Relaxed structures from a DFT study of these cases:
- Cu on In's site with added H near the interface of amorphous Al2O3 on bixbyite In2O3(001)
- Cu on In's site near the interface of amorphous Al2O3 on bixbyite In2O3(001)

They can include metastable forms and reference structures, such as a clean host or a free molecule. Learned potentials proposed many of the starting structures, and made any amorphous part.

A periodic cell (Al44CuHIn47O138, net moment 1 μB), relaxed in r2SCAN:
231
Lattice="10.1571 0 0 0 10.1571 0 0 0 26.5713" pbc="T T T"
O 6.561 4.014 0.13
O 1.959 4.529 0.195
O 3.874 9.418 0.333
In 2.651 7.724 0.924
In 0.099 4.944 1.033
In 7.884 2.672 1.147
In 7.597 7.72 1.143
In 0.209 9.799 1.077
In 2.716 2.805 1.186
In 5.309 5.398 1.188
In 5.27 0.537 1.258
O 9.315 1.217 2.11
O 1.189 6.416 2.132
O 6.311 9.075 2.133
O 4.205 4.01 2.225
O 3.994 6.767 2.301
O 1.721 9.136 2.413
O 3.653 1.328 2.533
O 8.764 4.128 2.483
O 6.765 6.301 2.502
O 9.07 8.632 2.469
O 6.501 1.714 2.633
O 1.382 3.619 2.647
In 7.83 0.106 3.334
In 2.656 5.229 3.304
In 5.51 7.732 3.649
In 9.99 2.674 3.677
In 0.489 7.746 3.651
In 4.917 2.667 3.757
In 2.663 0.145 3.979
In 7.796 5.217 4.043
O 4.009 8.712 4.745
O 1.357 1.706 4.831
O 6.451 3.669 4.827
O 9.112 6.802 4.803
O 8.752 1.268 4.882
O 3.663 4.136 4.901
O 1.74 6.349 4.878
O 6.792 9.178 4.851
O 6.33 6.432 5.226
O 1.255 9.111 5.213
O 4.1 1.325 5.272
O 9.22 4.031 5.262
In 0.168 0.51 6.231
In 2.696 2.704 6.222
In 7.79 2.701 6.237
In 5.237 4.895 6.231
In 0.168 5.585 6.228
In 2.682 7.777 6.214
In 7.763 7.777 6.201
In 5.237 9.962 6.2
O 6.346 1.362 7.179
O 1.288 4.055 7.215
O 4.121 6.443 7.189
O 9.19 9.135 7.171
O 3.656 9.208 7.541
O 1.73 1.291 7.587
O 6.819 4.134 7.571
O 8.746 6.377 7.559
O 6.425 8.746 7.622
O 9.127 1.757 7.68
O 4.048 3.659 7.66
O 1.351 6.819 7.655
In 7.763 0.167 8.394
In 2.724 5.243 8.423
In 0.527 2.723 8.789
In 5.58 2.713 8.782
In 4.883 7.799 8.755
In 9.959 7.814 8.754
In 2.699 0.177 9.107
In 7.784 5.277 9.105
O 6.817 1.294 9.929
O 4.022 1.75 9.946
O 9.244 3.826 9.934
O 6.431 6.838 9.866
O 1.343 8.772 9.876
O 8.728 9.233 9.944
O 1.794 4.122 9.993
O 3.677 6.38 9.954
O 6.42 4.067 10.317
O 4.104 9.159 10.317
O 1.256 1.359 10.359
O 9.188 6.489 10.354
Cu 0.368 5.205 10.751
In 7.849 2.693 11.219
In 5.197 0.554 11.333
In 5.273 5.608 11.305
In 2.695 7.803 11.276
In 7.734 7.812 11.311
In 0.133 9.992 11.31
In 2.638 2.683 11.388
O 4.151 4.032 12.162
O 1.226 6.374 12.178
O 6.286 9.154 12.238
H 9.245 4.622 12.254
O 9.206 1.399 12.374
O 6.455 1.849 12.607
O 6.819 6.375 12.652
O 4.021 6.872 12.695
O 9.112 8.783 12.665
O 1.696 9.16 12.659
O 8.622 4.075 12.758
O 3.644 1.297 12.86
O 1.431 3.561 12.897
In 2.68 5.241 13.339
In 7.681 0.165 13.425
In 4.936 2.783 13.822
In 0.435 7.678 13.757
In 5.493 7.771 13.938
In 10.042 2.72 13.975
In 2.551 0.066 14.271
In 7.839 5.371 14.278
O 3.916 4.376 14.815
O 8.943 7.016 14.904
O 6.975 8.988 14.87
O 4.151 9.084 15.025
O 1.091 1.397 15.138
O 6.711 3.609 15.082
O 8.693 1.16 15.195
O 5.807 1.29 15.167
O 2.031 6.3 15.188
O 6.089 6.202 15.313
O 9.357 4.184 15.377
O 1.1 8.899 15.425
Al 7.26 2.037 15.78
Al 8 8.121 15.939
Al -0.001 0.181 16.114
Al 4.772 0.216 16.07
Al 5.946 4.74 16.244
O 3.362 1.228 16.349
Al 3.07 4.978 16.264
O 1.635 3.905 16.443
Al 1.682 7.371 16.622
Al 1.911 2.117 16.789
Al 0.085 4.799 16.762
O 9.127 9.089 16.927
O 4.595 4.083 17.16
O 0.165 6.528 17.25
O 7.056 7.652 17.347
O 7.434 4.886 17.363
O 7.323 2.102 17.545
O 3.019 6.265 17.541
O 5.652 9.988 17.515
O 0.6 1.109 17.565
O 1.424 8.575 17.977
Al 9.835 8.124 18.343
Al 8 3.514 18.412
O 9.774 3.983 18.376
Al 7.456 6.318 18.373
O 2.392 2.815 18.543
Al 5.864 8.432 18.467
Al 4.118 3.217 18.604
Al 6.522 0.871 18.707
O 4.173 8.219 18.919
O 5.934 6.503 19.213
Al 0.713 0.71 19.3
Al 3.776 6.417 19.272
Al 2.567 8.759 19.281
O 4.986 1.821 19.382
O 8.762 6.961 19.422
Al 1.068 3.591 19.487
O 6.81 9.425 19.575
O 9.718 9.51 19.634
O 6.89 3.928 19.698
O 4.18 4.589 19.702
O 2.411 0.276 19.784
O 7.686 1.457 20.027
O 2.178 7.247 20.091
O 0.25 2.179 20.218
O 1.799 4.722 20.634
Al 5.885 5.294 20.595
Al 8.202 9.867 20.665
Al 3.927 1.005 20.778
Al 6.486 2.575 20.913
O 4.372 6.363 21.182
Al 8.492 6.827 21.233
Al 1.548 6.319 21.444
O 3.083 2.429 21.528
Al 3.611 4.22 21.492
O 5.547 1.218 21.736
Al 9.304 2.29 21.657
O 7.244 5.721 21.679
O 5.427 3.936 21.774
O 7.844 8.406 21.796
O 3.732 9.489 21.77
O 9.992 6.176 21.945
O 9.135 0.549 22.043
O 7.776 2.996 22.08
Al 4 7.729 22.216
O 0.212 3.397 22.588
O 2.35 7.312 22.739
O 1.466 0.936 22.946
Al 1.896 2.806 22.929
Al 6.9 4.235 23.077
O 2.799 4.47 23.071
Al 2.919 10.143 23.191
Al 10.14 0.051 23.407
Al 9.941 4.987 23.367
Al 6.92 8.308 23.358
Al 5.709 1.183 23.484
O 5.203 7.76 23.523
O 0.102 8.54 23.933
O 6.881 10.025 23.999
O 4.084 0.911 24.119
O 8.411 4.694 24.122
O 6.099 5.397 24.148
O 6.155 2.73 24.159
O 7.942 7.377 24.424
O 0.874 5.844 24.492
Al 1.741 7.637 24.48
O 2.508 9.286 24.618
O 1.701 3.004 24.699
O 9.477 1.019 24.793
Al 4.846 6.366 24.908
Al 2.42 4.785 25.031
Al 7.483 5.79 25.249
O 3.137 6.767 25.34
Al 7.909 0.338 25.395
Al 9.443 7.764 25.391
Al 0.46 2.182 25.616
Al 5.331 3.224 25.635
O 4.213 4.597 25.557
Al 3.216 0.419 25.746
O 6.05 6.745 26.28
O 0.88 8.036 26.301
O 8.606 9.131 26.316
O 4.234 1.958 26.436
O 6.925 1.175 26.523
O 8.8 6.324 26.519
O 1.582 1.086 26.558
O 9.587 3.184 26.569

A periodic cell (Al44CuHIn47O138, charge +1), relaxed in r2SCAN:
231
Lattice="10.1571 0 0 0 10.1571 0 0 0 26.5713" pbc="T T T"
O 6.497 4.04 0.124
O 1.98 4.533 0.279
O 3.894 9.492 0.347
In 2.695 7.787 0.938
In 7.893 2.711 1.109
In 0.097 4.981 1.076
In 7.615 7.774 1.132
In 0.228 9.848 1.056
In 5.31 0.592 1.24
In 2.721 2.798 1.233
In 5.366 5.45 1.255
O 9.335 1.258 2.104
O 1.211 6.452 2.144
O 6.327 9.116 2.133
O 4.217 4.052 2.232
O 4.021 6.811 2.332
O 1.734 9.187 2.411
O 3.683 1.355 2.546
O 8.758 4.149 2.487
O 6.812 6.357 2.525
O 9.087 8.675 2.47
O 6.526 1.759 2.626
O 1.392 3.647 2.687
In 7.847 0.143 3.32
In 2.671 5.264 3.307
In 0.499 7.783 3.645
In 9.993 2.694 3.679
In 5.534 7.78 3.657
In 4.94 2.696 3.755
In 2.68 0.172 3.982
In 7.815 5.245 4.057
O 1.366 1.725 4.837
O 6.465 3.697 4.835
O 9.132 6.829 4.818
O 4.024 8.745 4.755
O 8.76 1.292 4.891
O 3.677 4.161 4.91
O 1.75 6.372 4.888
O 6.81 9.216 4.855
O 6.346 6.461 5.237
O 1.266 9.131 5.215
O 4.119 1.356 5.278
O 9.23 4.053 5.279
In 0.176 0.527 6.222
In 2.71 2.725 6.212
In 7.794 2.717 6.239
In 5.244 4.919 6.226
In 0.185 5.606 6.227
In 2.693 7.8 6.207
In 7.776 7.807 6.195
In 5.247 9.985 6.199
O 6.355 1.376 7.194
O 1.303 4.072 7.234
O 4.128 6.462 7.183
O 9.199 9.165 7.177
O 3.666 9.223 7.542
O 1.739 1.305 7.582
O 6.813 4.144 7.573
O 8.758 6.409 7.584
O 6.436 8.76 7.625
O 9.12 1.781 7.709
O 4.047 3.676 7.679
O 1.361 6.833 7.665
In 7.766 0.172 8.405
In 2.734 5.264 8.413
In 4.897 7.809 8.745
In 9.968 7.837 8.74
In 0.548 2.714 8.768
In 5.574 2.708 8.782
In 2.702 0.184 9.1
In 7.752 5.301 9.081
O 6.818 1.294 9.943
O 9.321 3.942 9.896
O 3.703 6.373 9.935
O 6.44 6.837 9.874
O 1.339 8.79 9.865
O 8.713 9.185 9.948
O 4.01 1.756 9.954
O 1.754 4.164 10.041
O 6.448 4.06 10.315
O 4.104 9.158 10.308
O 1.235 1.365 10.356
O 9.188 6.451 10.414
Cu 0.333 5.202 10.687
In 2.701 7.802 11.246
In 7.81 2.679 11.253
In 5.248 5.58 11.309
In 7.697 7.813 11.343
In 0.123 9.974 11.318
In 5.173 0.549 11.352
In 2.615 2.654 11.418
O 1.209 6.308 11.951
O 4.133 4 12.161
H 9.262 4.594 12.28
O 6.254 9.141 12.252
O 9.169 1.381 12.355
O 6.419 1.834 12.633
O 6.77 6.36 12.649
O 8.587 4.066 12.728
O 3.973 6.838 12.683
O 9.095 8.768 12.668
O 1.675 9.096 12.657
O 3.605 1.265 12.866
O 1.357 3.563 12.857
In 2.618 5.224 13.31
In 7.642 0.134 13.455
In 0.405 7.646 13.773
In 4.889 2.743 13.865
In 10.007 2.689 13.971
In 5.453 7.727 13.958
In 2.527 0.016 14.293
In 7.784 5.345 14.265
O 3.795 4.326 14.784
O 8.864 7.008 14.86
O 6.928 8.958 14.898
O 1.796 6.385 14.973
O 4.114 9.004 15.027
O 1.046 1.369 15.107
O 6.661 3.571 15.102
O 8.655 1.134 15.192
O 5.773 1.224 15.184
O 9.294 4.16 15.323
O 6.025 6.14 15.305
O 1.045 8.912 15.431
Al 7.215 1.994 15.787
Al 7.976 8.095 15.962
Al 4.762 0.113 16.091
Al 10.117 0.153 16.11
O 3.333 1.151 16.263
Al 5.985 4.724 16.301
Al 3.076 4.777 16.315
O 1.566 3.835 16.369
Al 1.587 7.315 16.554
Al 1.891 2.046 16.733
Al 0.026 4.763 16.703
O 9.107 9.067 16.945
O 4.593 4.006 17.12
O 0.067 6.49 17.176
O 7.434 4.855 17.395
O 7.058 7.58 17.358
O 0.608 1.057 17.548
O 7.269 2.042 17.547
O 2.815 6.118 17.456
O 5.564 9.87 17.581
O 1.45 8.468 17.982
O 9.737 3.907 18.285
O 2.421 2.771 18.444
Al 7.977 3.442 18.414
Al 7.602 6.305 18.403
Al 9.86 8.123 18.37
Al 4.145 3.149 18.592
Al 5.844 8.261 18.572
Al 6.498 0.784 18.716
O 4.119 7.92 18.9
Al 0.753 0.689 19.289
Al 1.06 3.581 19.33
Al 3.268 6.177 19.311
Al 2.605 8.702 19.294
O 4.996 1.776 19.378
O 6.223 6.584 19.403
O 8.91 6.936 19.452
O 4.25 4.561 19.631
O 6.801 9.382 19.604
O 9.741 9.517 19.617
O 2.464 0.247 19.742
O 6.911 3.896 19.715
O 7.71 1.432 20.02
O 1.826 4.936 20.134
O 0.301 2.187 20.169
O 2.113 7.333 20.271
Al 5.947 5.325 20.603
Al 8.229 9.823 20.66
Al 3.943 0.995 20.78
Al 6.503 2.558 20.919
O 4.305 6.241 21.227
Al 8.575 6.78 21.258
Al 3.73 4.255 21.424
O 3.117 2.485 21.488
Al 9.28 2.264 21.573
Al 1.663 6.175 21.605
O 5.551 1.221 21.736
O 7.322 5.668 21.736
O 5.465 3.939 21.782
O 7.903 8.366 21.8
O 3.757 9.495 21.768
O 9.179 0.533 22.012
O 10.063 6.12 22
O 7.774 2.945 22.099
Al 4.004 7.709 22.185
O 0.16 3.388 22.502
O 2.47 4.686 22.611
Al 1.843 2.865 22.796
O 2.407 7.357 22.844
O 1.512 0.979 22.934
Al 6.965 4.241 23.083
Al 2.953 10.152 23.2
Al 6.956 8.299 23.348
Al 0.023 0.083 23.394
Al 9.983 4.959 23.4
Al 5.75 1.192 23.48
O 5.231 7.742 23.489
O 0.128 8.58 23.952
O 6.919 10.027 23.984
O 4.124 0.93 24.119
O 6.188 2.736 24.163
O 8.458 4.676 24.169
O 6.146 5.394 24.171
O 7.967 7.384 24.442
Al 1.773 7.711 24.526
O 1.682 3.178 24.584
O 0.879 5.885 24.562
O 2.514 9.357 24.658
O 9.515 1.071 24.774
Al 4.852 6.373 24.881
Al 2.343 4.892 25.171
O 4.121 4.597 25.28
Al 7.513 5.8 25.261
Al 7.949 0.368 25.371
O 3.152 6.822 25.447
Al 9.469 7.785 25.393
Al 0.493 2.272 25.561
Al 5.289 3.29 25.566
Al 3.25 0.487 25.744
O 6.039 6.748 26.288
O 0.895 8.087 26.33
O 8.633 9.164 26.307
O 4.244 2.027 26.43
O 1.616 1.191 26.521
O 6.973 1.186 26.522
O 8.811 6.35 26.547
O 9.618 3.24 26.56

A periodic cell (Al44CuHIn47O138, charge -1), relaxed in r2SCAN:
231
Lattice="10.1571 0 0 0 10.1571 0 0 0 26.5713" pbc="T T T"
O 6.547 4.006 0.128
O 1.944 4.512 0.185
O 3.868 9.412 0.328
In 2.645 7.714 0.916
In 0.089 4.934 1.028
In 7.876 2.663 1.141
In 7.589 7.712 1.14
In 0.202 9.79 1.068
In 2.706 2.796 1.183
In 5.302 5.393 1.188
In 5.263 0.53 1.254
O 9.309 1.21 2.095
O 1.185 6.408 2.115
O 6.302 9.067 2.127
O 4.197 4.001 2.215
O 3.989 6.761 2.297
O 1.718 9.128 2.398
O 3.647 1.322 2.526
O 8.754 4.122 2.473
O 6.759 6.293 2.497
O 9.065 8.626 2.457
O 6.494 1.707 2.623
O 1.371 3.614 2.639
In 7.824 0.098 3.326
In 2.651 5.222 3.298
In 0.485 7.736 3.639
In 9.984 2.664 3.674
In 5.506 7.725 3.652
In 4.916 2.662 3.752
In 2.661 0.137 3.974
In 7.788 5.21 4.042
O 4.004 8.709 4.738
O 1.356 1.695 4.817
O 6.448 3.661 4.82
O 9.103 6.798 4.776
O 6.785 9.172 4.84
O 8.745 1.26 4.862
O 3.664 4.129 4.888
O 1.737 6.344 4.859
O 9.214 4.021 5.246
O 6.32 6.426 5.219
O 1.252 9.1 5.191
O 4.106 1.317 5.259
In 0.162 0.486 6.218
In 2.704 2.697 6.212
In 7.789 2.693 6.237
In 5.228 4.888 6.237
In 0.162 5.579 6.212
In 2.679 7.772 6.208
In 7.761 7.777 6.2
In 5.239 9.96 6.208
O 6.349 1.362 7.182
O 1.288 4.044 7.18
O 4.108 6.437 7.186
O 9.187 9.118 7.165
O 8.732 6.354 7.511
O 3.651 9.207 7.534
O 1.753 1.258 7.555
O 9.148 1.733 7.638
O 6.81 4.13 7.557
O 1.343 6.819 7.618
O 6.419 8.751 7.615
O 4.042 3.655 7.657
In 7.763 0.175 8.418
In 2.697 5.249 8.437
In 0.576 2.678 8.741
In 5.58 2.714 8.803
In 4.861 7.803 8.756
In 9.964 7.783 8.761
In 2.703 0.176 9.121
In 7.736 5.314 9.079
O 9.064 3.595 9.771
O 6.411 6.859 9.834
O 1.35 8.77 9.875
O 8.741 9.229 9.928
O 6.811 1.314 9.95
O 4.018 1.758 9.954
O 1.745 4.088 9.954
O 3.65 6.391 9.964
O 1.269 1.373 10.344
O 6.388 4.094 10.304
O 9.185 6.437 10.273
O 4.103 9.164 10.317
H 9.573 4.153 10.411
Cu 0.698 5.478 10.829
In 5.198 0.541 11.346
In 5.269 5.634 11.305
In 2.696 7.846 11.329
In 7.771 7.777 11.287
In 0.132 10.009 11.299
In 2.65 2.717 11.402
In 7.767 2.74 11.36
O 4.181 4.058 12.202
O 6.314 9.138 12.214
O 9.2 1.361 12.357
O 1.321 6.511 12.399
O 6.829 6.377 12.604
O 9.116 8.766 12.642
O 6.415 1.79 12.651
O 8.718 4.036 12.697
O 4.063 6.902 12.693
O 1.692 9.264 12.654
O 3.66 1.314 12.86
O 1.612 3.545 13.026
In 7.712 0.143 13.419
In 2.747 5.293 13.423
In 4.938 2.788 13.839
In 0.417 7.755 13.806
In 10.03 2.809 13.875
In 5.532 7.787 13.919
In 7.942 5.313 14.135
In 2.54 0.126 14.285
O 4.105 4.508 14.898
O 8.953 6.995 14.899
O 6.976 9.008 14.874
O 6.733 3.611 15.044
O 4.15 9.103 15.009
O 1.04 1.437 15.125
O 8.665 1.129 15.205
O 5.784 1.328 15.213
O 2.131 6.301 15.28
O 6.239 6.266 15.276
O 9.376 4.169 15.405
O 1.117 8.926 15.455
Al 7.268 2.054 15.773
Al 7.952 8.055 15.919
Al 4.757 0.226 16.068
Al 10.105 0.2 16.097
Al 5.889 4.768 16.108
O 3.329 1.232 16.322
Al 3.11 5.013 16.328
O 1.678 3.928 16.454
Al 1.712 7.389 16.657
Al 1.877 2.126 16.757
Al 0.108 4.811 16.755
O 9.106 9.052 16.904
O 4.626 4.106 17.197
O 7.393 4.902 17.339
O 0.196 6.535 17.264
O 7.004 7.675 17.363
O 5.617 10.018 17.532
O 0.579 1.11 17.557
O 7.339 2.106 17.55
O 3.054 6.287 17.616
O 1.421 8.585 18.008
Al 9.819 8.115 18.319
Al 7.985 3.558 18.369
O 9.775 3.996 18.37
Al 7.395 6.318 18.355
O 2.391 2.807 18.546
Al 5.842 8.472 18.47
Al 4.117 3.223 18.607
Al 6.532 0.89 18.702
O 4.176 8.251 18.979
O 5.894 6.49 19.234
Al 0.705 0.703 19.283
Al 3.82 6.428 19.305
Al 2.557 8.757 19.315
O 4.994 1.834 19.4
O 8.723 6.951 19.403
Al 1.06 3.587 19.475
O 6.806 9.439 19.573
O 9.707 9.502 19.628
O 6.901 3.923 19.704
O 4.177 4.575 19.732
O 2.401 0.281 19.8
O 7.691 1.449 20.052
O 2.187 7.251 20.131
O 0.246 2.171 20.21
O 1.784 4.71 20.642
Al 5.883 5.269 20.602
Al 8.198 9.859 20.659
Al 3.919 1.004 20.776
Al 6.476 2.563 20.91
O 4.369 6.342 21.215
Al 8.477 6.815 21.212
O 3.078 2.422 21.543
Al 3.603 4.216 21.498
Al 1.539 6.305 21.451
Al 9.278 2.276 21.627
O 5.535 1.205 21.741
O 7.237 5.711 21.689
O 5.423 3.921 21.788
O 7.832 8.393 21.79
O 3.72 9.479 21.779
O 9.976 6.17 21.941
O 9.128 0.537 22.043
O 7.76 2.98 22.091
Al 3.982 7.721 22.222
O 0.188 3.384 22.579
O 2.338 7.298 22.757
O 1.455 0.927 22.949
Al 1.873 2.798 22.916
Al 6.888 4.224 23.077
O 2.78 4.466 23.074
Al 2.91 10.14 23.193
Al 6.91 8.295 23.349
Al 10.13 0.044 23.403
Al 9.923 4.976 23.357
Al 5.702 1.174 23.483
O 5.191 7.753 23.53
O 0.09 8.534 23.931
O 6.872 10.013 23.996
O 4.079 0.899 24.125
O 8.399 4.685 24.124
O 6.146 2.718 24.166
O 6.087 5.386 24.15
O 7.929 7.367 24.421
O 0.857 5.832 24.491
Al 1.729 7.632 24.484
O 2.493 9.283 24.621
O 1.686 2.992 24.69
O 9.467 1.007 24.795
Al 4.833 6.36 24.906
Al 2.403 4.77 25.02
Al 7.471 5.782 25.246
Al 7.899 0.326 25.391
O 3.126 6.766 25.351
Al 9.43 7.753 25.384
O 4.196 4.59 25.549
Al 0.449 2.173 25.61
Al 5.315 3.22 25.632
Al 3.208 0.413 25.744
O 6.038 6.737 26.278
O 0.867 8.027 26.295
O 8.594 9.119 26.31
O 4.224 1.953 26.434
O 6.918 1.163 26.521
O 8.788 6.314 26.515
O 1.574 1.081 26.555
O 9.575 3.177 26.559

A periodic cell (Al44CuHIn47O138, charge -1), relaxed in r2SCAN:
231
Lattice="10.1571 0 0 0 10.1571 0 0 0 26.5713" pbc="T T T"
O 6.496 4.039 0.112
O 1.955 4.511 0.234
O 3.883 9.472 0.338
In 2.674 7.768 0.944
In 7.876 2.698 1.115
In 0.091 4.96 1.072
In 7.607 7.757 1.141
In 0.212 9.833 1.06
In 5.287 0.576 1.249
In 2.708 2.799 1.226
In 5.349 5.439 1.254
O 9.316 1.247 2.074
O 1.205 6.444 2.12
O 6.313 9.102 2.122
O 4.202 4.038 2.217
O 4.01 6.798 2.323
O 1.725 9.175 2.395
O 3.66 1.348 2.534
O 8.74 4.143 2.467
O 6.796 6.343 2.512
O 9.079 8.666 2.454
O 6.501 1.748 2.613
O 1.365 3.647 2.66
In 7.829 0.13 3.322
In 2.66 5.251 3.316
In 0.487 7.767 3.645
In 9.979 2.684 3.681
In 5.522 7.769 3.669
In 4.918 2.687 3.767
In 2.664 0.168 3.988
In 7.796 5.234 4.058
O 4.005 8.74 4.74
O 8.745 1.286 4.845
O 1.356 1.72 4.822
O 6.451 3.688 4.812
O 9.106 6.822 4.776
O 6.791 9.199 4.842
O 3.66 4.146 4.896
O 1.734 6.371 4.859
O 9.216 4.044 5.244
O 6.318 6.447 5.219
O 1.252 9.127 5.189
O 4.098 1.344 5.268
In 0.161 0.508 6.222
In 2.687 2.716 6.242
In 7.786 2.715 6.239
In 5.227 4.909 6.246
In 0.16 5.599 6.223
In 2.682 7.796 6.208
In 7.755 7.785 6.211
In 5.234 9.983 6.213
O 6.341 1.382 7.17
O 1.272 4.065 7.197
O 4.107 6.459 7.18
O 9.183 9.126 7.155
O 6.797 4.147 7.545
O 8.727 6.361 7.516
O 3.649 9.226 7.533
O 1.719 1.296 7.584
O 9.132 1.718 7.599
O 1.344 6.851 7.606
O 6.414 8.768 7.615
O 4.036 3.674 7.662
In 7.76 0.193 8.406
In 2.687 5.264 8.426
In 9.95 7.809 8.74
In 0.483 2.723 8.791
In 5.59 2.728 8.791
In 4.873 7.81 8.758
In 2.681 0.179 9.111
In 7.806 5.239 9.105
O 9.036 3.613 9.756
O 6.426 6.838 9.823
O 6.794 1.297 9.941
O 4.026 1.74 9.921
O 3.654 6.395 9.945
O 1.332 8.78 9.867
O 8.727 9.253 9.93
O 1.795 4.083 9.968
O 6.356 4.08 10.314
O 9.17 6.512 10.277
O 4.082 9.158 10.32
O 1.26 1.373 10.368
Cu 0.465 5.344 10.472
In 5.213 0.542 11.31
In 2.691 2.688 11.334
In 7.851 2.763 11.291
In 5.262 5.622 11.271
In 2.651 7.798 11.288
In 7.743 7.789 11.27
In 0.122 9.997 11.304
O 4.115 4.057 12.175
O 6.285 9.133 12.225
O 9.181 1.323 12.39
H 0.714 4.118 12.368
O 1.29 6.42 12.36
O 6.423 1.816 12.623
O 6.816 6.369 12.605
O 9.092 8.749 12.644
O 4.07 6.908 12.664
O 1.677 9.207 12.653
O 8.722 3.987 12.773
O 3.607 1.33 12.851
O 1.358 3.592 12.888
In 7.669 0.124 13.411
In 2.773 5.338 13.387
In 4.936 2.752 13.842
In 0.396 7.7 13.765
In 5.537 7.755 13.919
In 9.869 2.67 14.006
In 7.897 5.296 14.131
In 2.556 0.059 14.269
O 3.815 4.254 14.816
O 8.929 6.966 14.898
O 6.99 8.965 14.89
O 4.152 9.039 15.007
O 1.056 1.398 15.106
O 6.698 3.559 15.109
O 8.665 1.11 15.233
O 5.784 1.232 15.21
O 6.117 6.155 15.257
O 2.162 6.285 15.279
O 9.309 4.138 15.441
O 1.101 8.88 15.447
Al 7.228 1.992 15.802
Al 8 8.06 15.95
Al 4.763 0.134 16.097
Al 10.143 0.15 16.107
O 3.336 1.159 16.306
Al 6.025 4.745 16.251
Al 3.061 4.939 16.292
O 1.611 3.874 16.459
Al 1.906 2.086 16.737
Al 1.682 7.331 16.657
Al 0.068 4.78 16.763
O 9.135 9.047 16.942
O 4.631 4.096 17.13
O 0.138 6.513 17.236
O 7.445 4.878 17.412
O 7.056 7.607 17.367
O 0.618 1.074 17.549
O 7.3 2.055 17.573
O 5.575 9.897 17.591
O 2.881 6.138 17.657
O 1.469 8.522 18.03
Al 7.998 3.48 18.412
O 9.764 3.949 18.365
Al 7.573 6.321 18.407
Al 9.873 8.112 18.364
O 2.447 2.762 18.501
Al 4.165 3.197 18.559
Al 5.855 8.306 18.574
Al 6.516 0.81 18.721
O 4.149 8.023 19.005
Al 0.753 0.69 19.279
O 5.014 1.813 19.392
Al 1.094 3.571 19.385
Al 3.427 6.253 19.389
O 6.184 6.584 19.401
Al 2.59 8.713 19.365
O 8.886 6.943 19.458
O 6.819 9.4 19.608
O 9.745 9.514 19.628
O 6.929 3.896 19.73
O 4.282 4.563 19.663
O 2.453 0.262 19.784
O 7.72 1.433 20.056
O 0.299 2.168 20.186
O 1.882 4.821 20.336
O 2.109 7.295 20.287
Al 5.939 5.296 20.598
Al 8.236 9.822 20.666
Al 3.931 1.011 20.775
Al 6.482 2.555 20.917
O 4.293 6.268 21.219
Al 8.561 6.774 21.257
Al 3.666 4.24 21.42
O 3.099 2.468 21.524
Al 9.254 2.255 21.564
Al 1.659 6.159 21.64
O 5.535 1.213 21.74
O 7.304 5.667 21.736
O 5.436 3.937 21.791
O 7.894 8.361 21.804
O 3.74 9.49 21.778
O 9.163 0.527 22.029
O 10.048 6.112 22.003
O 7.752 2.94 22.111
Al 3.991 7.719 22.201
O 0.146 3.381 22.508
Al 1.826 2.846 22.82
O 2.519 4.669 22.752
O 1.49 0.963 22.94
O 2.394 7.352 22.856
Al 6.929 4.231 23.084
Al 2.935 10.151 23.202
Al 6.945 8.288 23.348
Al 0.005 0.071 23.403
Al 9.946 4.948 23.401
Al 5.734 1.183 23.482
O 5.22 7.741 23.494
O 0.108 8.565 23.948
O 6.904 10.017 23.983
O 4.111 0.916 24.124
O 6.163 2.728 24.165
O 8.424 4.663 24.169
O 6.12 5.392 24.163
O 7.95 7.364 24.435
Al 1.754 7.703 24.539
O 1.665 3.126 24.599
O 0.847 5.869 24.555
O 2.493 9.352 24.657
O 9.497 1.051 24.784
Al 4.831 6.359 24.891
Al 2.335 4.856 25.111
O 4.118 4.587 25.316
Al 7.484 5.784 25.269
Al 7.929 0.352 25.377
O 3.137 6.813 25.433
Al 9.449 7.763 25.391
Al 0.473 2.247 25.578
Al 5.278 3.273 25.58
Al 3.233 0.474 25.75
O 6.022 6.738 26.283
O 0.879 8.069 26.314
O 8.612 9.143 26.299
O 4.228 2.01 26.428
O 1.6 1.167 26.526
O 6.945 1.18 26.512
O 9.59 3.228 26.546
O 8.793 6.337 26.54
